Relaxed structures from a DFT study of a regular O atom (as a self-trapping site) near the interface of amorphous HfO2 on amorphous SiO2

They can include metastable forms and reference structures, such as a clean host or a free molecule. Learned potentials proposed many of the starting structures, and made any amorphous part.

A periodic cell (Hf40O150Si35, charge +2), relaxed in r2SCAN:
225
Lattice="11 0 0 0 11 0 0 0 24.3671" pbc="T T T"
O 6.971 3.451 0.089
Hf 8.075 7.342 0.131
Si 8.11 2.283 0.21
Hf 3.299 10.678 0.239
O 1.257 3.311 0.548
O 0.937 8.544 0.528
Hf 4.33 7.523 0.866
O 7.395 1.051 1.063
O 9.341 2.88 1.124
Hf 10.606 4.624 1.137
Hf 10.823 10.185 1.201
O 1.599 0.232 1.333
O 6.228 8.011 1.266
O 8.991 8.888 1.384
O 8.774 5.924 1.549
Hf 7.066 9.951 1.473
O 4.019 0.862 1.848
O 3.467 9.251 1.835
Hf 2.369 2.094 1.943
O 0.661 5.811 2.332
O 9.789 0.352 2.396
O 3.461 6.662 2.444
O 4.101 3.355 2.594
Hf 5.646 1.939 2.81
O 0.405 2.117 2.903
O 0.235 9.011 2.909
O 7.332 3.073 2.971
O 5.758 10.775 2.96
Hf 9.162 2.011 3.2
Hf 1.64 7.561 3.179
O 9.768 4.179 3.314
Hf 7.901 5.065 3.264
O 7.558 9.221 3.316
O 1.235 3.276 3.365
Hf 9.353 8.353 3.445
Hf 3.644 10.423 3.509
Hf 4.065 5.134 3.735
O 5.998 5.575 3.668
O 2.514 1.04 3.898
O 8.061 0.688 4.367
Hf 0.291 5.053 4.417
O 8.378 6.737 4.369
O 2.746 8.722 4.428
O 2.191 5.907 4.539
O 10.933 7.124 4.452
O 5.363 1.717 4.695
Hf 6.606 10.129 4.881
Hf 1.175 1.923 5.148
O 10.021 2.288 5.172
O 4.612 10.209 5.228
O 3.849 3.863 5.315
O 9.308 9.158 5.305
O 6.107 8.187 5.438
O 7.663 4.476 5.476
O 4.465 6.271 5.598
O 0.303 0.144 5.735
O 1.271 3.89 5.774
Hf 6.539 6.246 5.812
Hf 9.185 0.32 6.058
O 10.159 5.338 6.102
Hf 4.088 8.388 6.153
Hf 9.819 7.347 6.259
Hf 4.46 2.242 6.427
Hf 9.09 3.6 6.639
Hf 2.754 5.154 6.612
O 2.439 1.651 6.691
O 7.28 10.649 6.697
O 8.372 1.821 7.145
O 8.045 6.888 7.106
O 0.462 8.038 7.144
Hf 0.799 10.068 7.34
O 3.106 7.04 7.417
O 2.76 9.744 7.361
O 4.892 0.576 7.55
O 5.945 2.916 7.619
O 9.758 10.349 7.78
O 3.441 3.694 7.938
O 5.069 8.744 7.895
O 10.987 3.078 7.965
O 1.271 5.487 8.042
O 5.867 5.803 8.031
Hf 6.771 0.989 8.26
O 8.774 4.264 8.504
Hf 1.808 2.263 8.598
O 0.844 0.51 8.744
Hf 1.674 7.404 8.816
Hf 7.806 6.082 8.989
Hf 4.032 10.345 8.971
Hf 10.809 4.645 9.247
O 9.812 6.521 9.235
Hf 5.115 4.033 9.274
Hf 4.91 7.385 9.365
O 3.328 1.278 9.508
O 0.434 8.968 9.544
O 6.096 10.458 9.599
O 8.422 1.179 9.657
O 3.186 8.486 9.663
O 6.938 7.633 9.824
Hf 10.037 10.863 9.768
O 3.807 5.787 9.898
O 5.96 2.23 10.062
O 6.854 4.683 10.212
O 1.361 3.534 10.275
O 1.07 6.279 10.51
Hf 7.952 2.96 10.611
O 9.055 9.295 10.659
O 9.827 3.735 10.899
Hf 10.42 7.718 10.9
O 3.972 3.645 11.009
Hf 7.049 9.375 11.04
O 10.796 0.932 11.182
O 5.115 8.334 11.294
O 3.886 10.583 11.262
Hf 4.17 1.671 11.42
Hf 2.587 5.077 11.472
Hf 0.24 2.642 11.947
O 8.989 6.665 11.878
O 7.36 10.947 12.144
Si 4.18 9.31 12.219
O 2.344 1.896 12.339
O 7.829 2.491 12.469
O 0.359 7.978 12.571
O 5.417 1.576 12.913
O 1.07 4.372 12.966
O 3.505 5.939 12.972
O 7.281 8.229 12.979
Si 6.988 1.22 13.06
O 2.945 8.699 13.05
Si 8.415 7.068 13.317
O 5.248 9.758 13.389
O 0.322 1.927 13.809
Si 1.852 1.446 13.861
O 2.013 10.878 14.013
O 7.728 5.865 14.136
Si 0.076 7.665 14.126
O 9.684 4.19 14.214
Si 6.18 8.683 14.156
O 9.468 7.816 14.302
Si 0.273 4.613 14.421
Si 4.335 6.058 14.351
O 5.376 7.322 14.396
Si 2.334 9.372 14.413
O 7.426 0.931 14.58
O 5.073 4.624 14.566
O 0.467 6.193 14.62
O 2.807 2.207 14.892
O 0.984 8.692 14.964
Si 8.423 4.754 15.105
O 7.058 9.393 15.309
O 3.433 9.328 15.597
O 7.235 3.804 15.695
O 3.469 6.31 15.713
O 0.726 3.933 15.807
Si 7.652 10.873 15.757
Si 5.619 3.93 15.936
O 4.955 2.485 16.269
O 9.197 10.947 16.258
Si 3.404 2.038 16.386
O 9.155 5.42 16.381
O 0.302 1.486 16.845
O 3.099 0.548 16.904
O 6.791 0.304 17.044
Si 0.903 2.996 17.11
Si 3.362 9.979 17.079
O 5.107 4.873 17.175
Si 4.216 6.242 17.161
O 2.504 2.964 17.369
O 5.312 7.416 17.392
Si 10.013 0.693 17.45
Si 8.927 5.724 17.942
O 4.734 9.885 17.856
O 2.338 9.111 17.983
O 7.619 6.588 18.13
Si 6.173 10.418 18.221
O 9.161 1.827 18.273
O 3.113 6.511 18.318
O 0.158 3.529 18.455
O 10.191 6.557 18.482
Si 6.45 7.564 18.534
O 7.031 9.079 18.545
O 10.389 10.582 18.575
O 8.698 4.365 18.783
Si 2.586 7.888 19.027
Si 9.699 3.143 19.067
O 6.047 0.338 19.521
O 1.211 7.57 19.75
Si 10.664 7.22 19.861
O 5.906 7.132 20.007
Si 9.928 10.196 20.077
O 3.619 8.37 20.203
O 9.871 8.59 20.223
O 8.485 10.799 20.478
Si 7.079 0.543 20.716
O 9.729 2.914 20.692
O 7.26 2.124 20.904
Si 4.728 7.537 21.034
O 10.437 6.152 21.079
O 0.006 10.851 21.112
Si 8.453 2.867 21.687
O 3.979 6.24 21.657
O 6.369 10.964 22.046
O 7.898 4.317 22.144
O 5.419 8.46 22.21
O 1.077 7.441 22.55
Si 0.455 0.28 22.582
O 1.008 1.82 22.612
Si 10.687 6.542 22.625
O 2.628 4.058 22.709
O 5.239 4.191 22.666
Si 3.903 5.101 22.813
Si 6.133 9.697 22.968
O 1.758 10.233 22.976
O 8.704 2.027 23.081
Si 6.708 4.522 23.234
O 9.483 7.438 23.186
Si 1.977 2.795 23.485
Si 1.673 8.585 23.477
O 10.791 5.308 23.687
O 6.798 6.034 23.763
O 3.267 8.571 23.788
O 7.471 9.254 23.768
O 10.425 10.926 23.753
O 3.074 1.785 24.168
O 3.909 5.869 24.235
O 5.287 10.255 24.286

A periodic cell (Hf40O150Si35, charge +1, net moment 1 μB), relaxed in r2SCAN:
225
Lattice="11 0 0 0 11 0 0 0 24.3671" pbc="T T T"
O 7.029 3.695 0.089
Hf 8.025 7.368 0.145
Si 7.989 2.378 0.188
Hf 3.294 10.762 0.242
O 1.197 3.284 0.626
O 0.791 8.705 0.551
O 7.023 1.26 0.935
Hf 4.323 7.599 0.919
O 9.303 2.809 1.09
Hf 10.562 4.634 1.14
O 6.233 8.025 1.244
O 1.601 0.269 1.293
Hf 10.799 10.348 1.338
O 9.039 8.72 1.408
O 8.711 5.832 1.489
Hf 7.258 10.096 1.485
O 3.96 0.889 1.9
O 3.413 9.274 1.897
O 9.028 0.148 1.992
Hf 2.212 2.094 2.108
O 0.639 5.849 2.322
O 4.137 3.376 2.533
O 3.425 6.702 2.501
Hf 5.643 1.963 2.695
O 5.832 10.806 2.938
O 0.186 1.475 2.967
O 7.371 3.009 2.986
O 0.205 9.127 3.002
Hf 9.238 1.885 3.113
O 9.806 4.123 3.241
Hf 7.88 4.973 3.204
Hf 1.641 7.649 3.252
O 7.542 9.148 3.308
Hf 9.329 8.284 3.421
Hf 3.731 10.45 3.513
O 1.575 3.47 3.571
O 5.959 5.493 3.64
Hf 3.988 5.079 3.683
O 2.523 0.97 3.943
Hf 0.351 5.011 4.321
O 8.34 6.661 4.317
O 8.184 0.595 4.379
O 10.92 7.116 4.425
O 2.763 8.759 4.499
O 5.347 1.72 4.63
O 2.18 5.969 4.646
Hf 6.682 10.111 4.856
Hf 1.093 1.887 5.021
O 10.001 2.313 5.192
O 4.693 10.201 5.241
O 9.263 9.082 5.329
O 3.858 3.903 5.352
O 7.639 4.429 5.437
O 6.16 8.185 5.459
O 4.485 6.313 5.591
O 0.281 0.107 5.71
Hf 6.557 6.231 5.707
O 1.276 3.852 5.883
O 10.197 5.293 6.026
Hf 9.197 0.323 6.104
Hf 9.858 7.318 6.241
Hf 4.151 8.402 6.157
Hf 4.466 2.209 6.351
O 2.444 1.634 6.622
Hf 9.072 3.616 6.567
Hf 2.835 5.227 6.627
O 7.295 10.661 6.709
O 8.073 6.792 7.057
O 0.498 8.048 7.136
O 8.405 1.83 7.185
Hf 0.825 10.085 7.31
O 2.777 9.723 7.399
O 3.236 7.046 7.518
O 4.897 0.579 7.555
O 5.942 2.901 7.593
O 0.093 3.156 7.81
O 9.79 10.296 7.794
O 3.45 3.706 7.948
O 5.114 8.778 7.913
O 1.292 5.552 7.997
O 5.862 5.777 8.057
Hf 6.778 0.993 8.248
Hf 1.885 2.258 8.518
O 8.85 4.258 8.479
O 0.827 0.551 8.706
Hf 1.706 7.445 8.817
Hf 7.814 6.051 8.951
Hf 4.063 10.341 8.978
Hf 10.852 4.675 9.205
O 9.826 6.524 9.222
Hf 5.138 4.019 9.252
Hf 4.926 7.373 9.338
O 3.34 1.274 9.508
O 0.458 8.974 9.576
O 6.127 10.466 9.61
O 8.45 1.15 9.665
O 3.215 8.496 9.699
O 6.965 7.614 9.8
Hf 10.07 10.834 9.768
O 3.833 5.785 9.931
O 5.982 2.219 10.057
O 1.387 3.531 10.221
O 6.901 4.645 10.189
O 1.085 6.265 10.474
Hf 7.995 2.932 10.601
O 9.076 9.274 10.669
O 9.872 3.714 10.854
Hf 10.424 7.693 10.892
O 3.998 3.638 11.012
Hf 7.069 9.359 11.023
O 10.826 0.898 11.194
O 5.15 8.327 11.289
O 3.924 10.587 11.264
Hf 4.215 1.67 11.41
Hf 2.618 5.073 11.463
Hf 0.291 2.628 11.893
O 8.991 6.642 11.874
Si 4.203 9.3 12.206
O 7.378 10.909 12.169
O 2.38 1.895 12.327
O 7.872 2.456 12.46
O 0.385 7.902 12.561
O 5.454 1.571 12.913
O 1.064 4.368 12.951
O 3.514 5.922 12.993
O 7.287 8.21 12.983
O 2.946 8.698 13.014
Si 7.021 1.198 13.066
Si 8.418 7.048 13.312
O 5.249 9.741 13.4
Si 1.867 1.445 13.841
O 0.345 1.949 13.779
O 1.993 10.872 13.986
O 7.727 5.851 14.14
Si 0.088 7.621 14.118
O 9.681 4.181 14.245
Si 6.192 8.672 14.161
O 9.482 7.789 14.289
Si 0.278 4.582 14.417
Si 4.344 6.048 14.372
O 5.385 7.313 14.418
Si 2.325 9.366 14.374
O 7.447 0.922 14.597
O 5.083 4.615 14.59
O 0.479 6.162 14.642
O 2.827 2.184 14.884
O 0.984 8.676 14.934
Si 8.428 4.763 15.13
O 7.072 9.386 15.312
O 3.419 9.319 15.559
O 7.245 3.81 15.73
O 3.481 6.298 15.738
O 0.735 3.903 15.808
Si 7.685 10.857 15.769
Si 5.627 3.915 15.958
O 4.971 2.459 16.27
O 9.236 10.918 16.256
Si 3.417 2.016 16.381
O 9.149 5.464 16.393
O 3.101 0.529 16.898
O 0.326 1.461 16.85
Si 3.374 9.957 17.044
O 6.864 0.281 17.085
Si 0.917 2.974 17.115
O 5.092 4.837 17.201
Si 4.208 6.212 17.196
O 2.522 2.947 17.364
Si 10.031 0.678 17.459
O 5.308 7.371 17.457
O 4.782 9.858 17.743
Si 8.941 5.739 17.965
O 2.373 9.092 17.97
O 9.17 1.829 18.244
O 7.614 6.563 18.192
Si 6.185 10.385 18.224
O 3.091 6.485 18.338
O 0.179 3.5 18.467
O 10.197 6.584 18.506
Si 6.441 7.531 18.603
O 7.021 9.045 18.587
O 10.398 10.598 18.614
O 8.728 4.36 18.77
Si 2.601 7.885 19.038
Si 9.708 3.127 19.066
O 5.98 0.284 19.528
O 1.22 7.609 19.764
Si 10.674 7.247 19.889
O 5.906 7.109 20.08
Si 9.905 10.224 20.115
O 3.651 8.377 20.19
O 9.879 8.616 20.251
O 8.433 10.795 20.447
Si 7.028 0.538 20.709
O 9.688 2.894 20.686
O 7.211 2.126 20.82
O 10.463 6.175 21.097
Si 4.723 7.559 21.091
O 10.926 10.915 21.177
Si 8.373 2.882 21.64
O 3.932 6.293 21.724
O 7.821 4.349 22.029
O 6.349 10.997 22.063
O 5.401 8.513 22.242
Si 0.423 0.344 22.641
O 0.975 1.887 22.647
O 1.029 7.511 22.612
O 5.196 4.228 22.678
Si 10.657 6.584 22.653
O 2.583 4.125 22.818
Si 3.873 5.15 22.888
Si 6.122 9.743 23.017
O 1.73 10.296 22.975
O 8.558 2.069 23.055
Si 6.683 4.636 23.158
O 9.418 7.449 23.162
Si 1.593 8.678 23.539
Si 1.959 2.821 23.556
O 6.756 6.169 23.582
O 10.778 5.338 23.698
O 10.424 0.016 23.841
O 7.49 9.345 23.803
O 3.185 8.617 23.863
O 3.082 1.808 24.154
O 3.931 5.921 24.304
O 5.248 10.271 24.303

A periodic cell (Hf40O150Si35, charge +1, net moment 1 μB), relaxed in HSE06:
225
Lattice="11 0 0 0 11 0 0 0 24.3671" pbc="T T T"
O 7.009 3.679 0.073
Hf 8.009 7.362 0.132
Si 7.976 2.373 0.175
Hf 3.279 10.759 0.238
O 0.771 8.701 0.507
O 1.173 3.281 0.614
O 7.024 1.254 0.933
Hf 4.31 7.596 0.902
O 9.287 2.812 1.073
Hf 10.54 4.64 1.119
O 6.218 8.025 1.221
O 1.582 0.262 1.288
Hf 10.788 10.322 1.295
O 9.021 8.716 1.394
O 8.701 5.828 1.486
Hf 7.257 10.095 1.477
O 3.948 0.888 1.896
O 3.416 9.278 1.88
O 9.037 0.142 1.973
Hf 2.197 2.09 2.099
O 0.629 5.84 2.31
O 4.135 3.38 2.528
O 3.418 6.702 2.489
Hf 5.631 1.963 2.691
O 5.83 10.81 2.929
O 0.186 1.498 2.973
O 7.366 3.002 2.981
O 0.201 9.107 2.966
Hf 9.232 1.88 3.096
O 9.801 4.115 3.221
Hf 7.875 4.963 3.211
Hf 1.644 7.645 3.255
O 7.539 9.149 3.295
Hf 9.326 8.287 3.413
Hf 3.729 10.45 3.501
O 1.593 3.473 3.583
O 5.957 5.492 3.645
Hf 3.982 5.077 3.679
O 2.508 0.958 3.927
Hf 0.348 5.013 4.283
O 8.341 6.665 4.308
O 8.19 0.588 4.366
O 10.918 7.115 4.407
O 2.764 8.764 4.483
O 5.316 1.721 4.619
O 2.178 5.97 4.636
Hf 6.682 10.109 4.846
Hf 1.077 1.866 5.002
O 9.996 2.309 5.189
O 4.694 10.193 5.222
O 9.266 9.072 5.319
O 3.863 3.922 5.356
O 7.651 4.439 5.422
O 6.16 8.19 5.464
O 4.482 6.329 5.585
O 0.269 0.104 5.712
Hf 6.558 6.239 5.697
O 1.281 3.854 5.848
O 10.21 5.283 5.997
Hf 9.187 0.335 6.103
Hf 9.858 7.306 6.223
Hf 4.151 8.413 6.157
Hf 4.451 2.215 6.349
O 2.432 1.647 6.612
Hf 9.079 3.621 6.564
Hf 2.847 5.243 6.625
O 7.292 10.675 6.692
O 8.079 6.779 7.047
O 0.487 8.048 7.125
O 8.392 1.844 7.173
Hf 0.81 10.082 7.313
O 2.764 9.714 7.393
O 4.888 0.585 7.545
O 3.25 7.046 7.524
O 5.926 2.902 7.588
O 0.102 3.16 7.832
O 9.786 10.317 7.791
O 3.443 3.711 7.941
O 5.105 8.789 7.909
O 1.293 5.564 7.976
O 5.861 5.782 8.059
Hf 6.766 1.003 8.242
Hf 1.87 2.263 8.511
O 8.855 4.277 8.463
O 0.834 0.543 8.707
Hf 1.704 7.45 8.803
Hf 7.814 6.053 8.948
Hf 4.054 10.347 8.972
Hf 5.136 4.021 9.249
Hf 10.858 4.674 9.199
O 9.826 6.524 9.223
Hf 4.921 7.379 9.329
O 3.338 1.28 9.509
O 0.453 8.974 9.559
O 6.117 10.475 9.6
O 8.441 1.155 9.653
O 3.212 8.5 9.691
O 6.955 7.621 9.786
Hf 10.068 10.85 9.765
O 3.846 5.785 9.938
O 5.983 2.228 10.047
O 1.39 3.544 10.227
O 6.906 4.642 10.176
O 1.093 6.274 10.456
Hf 7.992 2.93 10.599
O 9.079 9.283 10.656
O 9.87 3.713 10.842
Hf 10.42 7.697 10.879
O 3.995 3.641 11.01
Hf 7.065 9.362 11.005
O 10.816 0.917 11.188
O 5.146 8.342 11.279
O 3.922 10.592 11.261
Hf 4.205 1.673 11.409
Hf 2.625 5.083 11.46
O 8.978 6.65 11.848
Hf 0.292 2.642 11.889
Si 4.2 9.306 12.201
O 7.372 10.899 12.161
O 2.374 1.898 12.337
O 7.873 2.444 12.451
O 0.38 7.868 12.553
O 5.459 1.567 12.897
O 1.054 4.375 12.953
O 3.517 5.922 12.999
O 7.279 8.204 12.963
O 2.936 8.716 13.004
Si 7.021 1.19 13.055
Si 8.408 7.04 13.287
O 5.243 9.734 13.398
Si 1.844 1.441 13.842
O 0.338 1.977 13.779
O 1.915 10.864 13.958
O 7.724 5.836 14.102
Si 0.076 7.601 14.107
Si 6.196 8.669 14.145
O 9.675 4.177 14.265
O 9.471 7.774 14.265
Si 0.271 4.571 14.424
Si 4.351 6.05 14.374
O 5.392 7.312 14.415
Si 2.29 9.374 14.355
O 7.451 0.914 14.583
O 5.08 4.615 14.592
O 0.462 6.15 14.65
O 2.82 2.131 14.899
O 0.967 8.66 14.918
Si 8.415 4.772 15.122
O 7.089 9.382 15.284
O 3.375 9.36 15.542
O 7.238 3.816 15.723
O 3.501 6.303 15.744
Si 7.7 10.848 15.747
O 0.732 3.9 15.815
Si 5.622 3.909 15.954
O 9.251 10.919 16.23
O 4.968 2.453 16.258
Si 3.42 2.005 16.392
O 9.103 5.508 16.379
O 0.337 1.455 16.84
O 3.121 0.535 16.956
Si 3.373 9.959 17.039
O 6.886 0.256 17.069
Si 0.924 2.965 17.116
O 5.084 4.814 17.203
Si 4.223 6.198 17.2
Si 10.041 0.672 17.437
O 2.526 2.95 17.358
O 5.343 7.331 17.468
O 4.807 9.818 17.676
Si 8.949 5.737 17.961
O 2.39 9.089 17.974
O 9.183 1.817 18.226
Si 6.189 10.361 18.194
O 3.108 6.486 18.336
O 7.641 6.554 18.274
O 0.193 3.473 18.475
O 10.218 6.567 18.49
Si 6.451 7.516 18.627
O 7.019 9.03 18.59
O 10.405 10.591 18.589
O 8.748 4.341 18.729
Si 2.61 7.879 19.035
Si 9.714 3.11 19.053
O 5.973 0.268 19.491
O 1.227 7.595 19.748
Si 10.682 7.242 19.87
O 5.9 7.109 20.098
Si 9.909 10.22 20.087
O 3.647 8.37 20.194
O 9.893 8.615 20.221
O 8.434 10.784 20.411
Si 7.021 0.51 20.672
O 9.663 2.884 20.671
O 7.195 2.095 20.806
O 10.454 6.181 21.083
Si 4.71 7.547 21.098
O 10.923 10.916 21.151
Si 8.348 2.862 21.623
O 3.918 6.278 21.715
O 7.79 4.325 22.008
O 6.343 10.951 22.016
O 5.381 8.487 22.261
Si 0.424 0.343 22.612
O 0.981 1.881 22.627
Si 10.643 6.593 22.636
O 1.014 7.518 22.585
O 5.178 4.219 22.671
O 2.573 4.117 22.817
Si 3.859 5.142 22.88
O 1.728 10.295 22.95
O 8.538 2.062 23.042
Si 6.106 9.731 23.004
Si 6.666 4.619 23.144
O 9.4 7.448 23.147
Si 1.583 8.68 23.507
Si 1.943 2.817 23.553
O 6.756 6.146 23.576
O 10.766 5.352 23.684
O 10.426 0.015 23.808
O 7.47 9.341 23.798
O 3.166 8.619 23.857
O 3.056 1.812 24.172
O 3.92 5.92 24.289
O 5.228 10.288 24.268
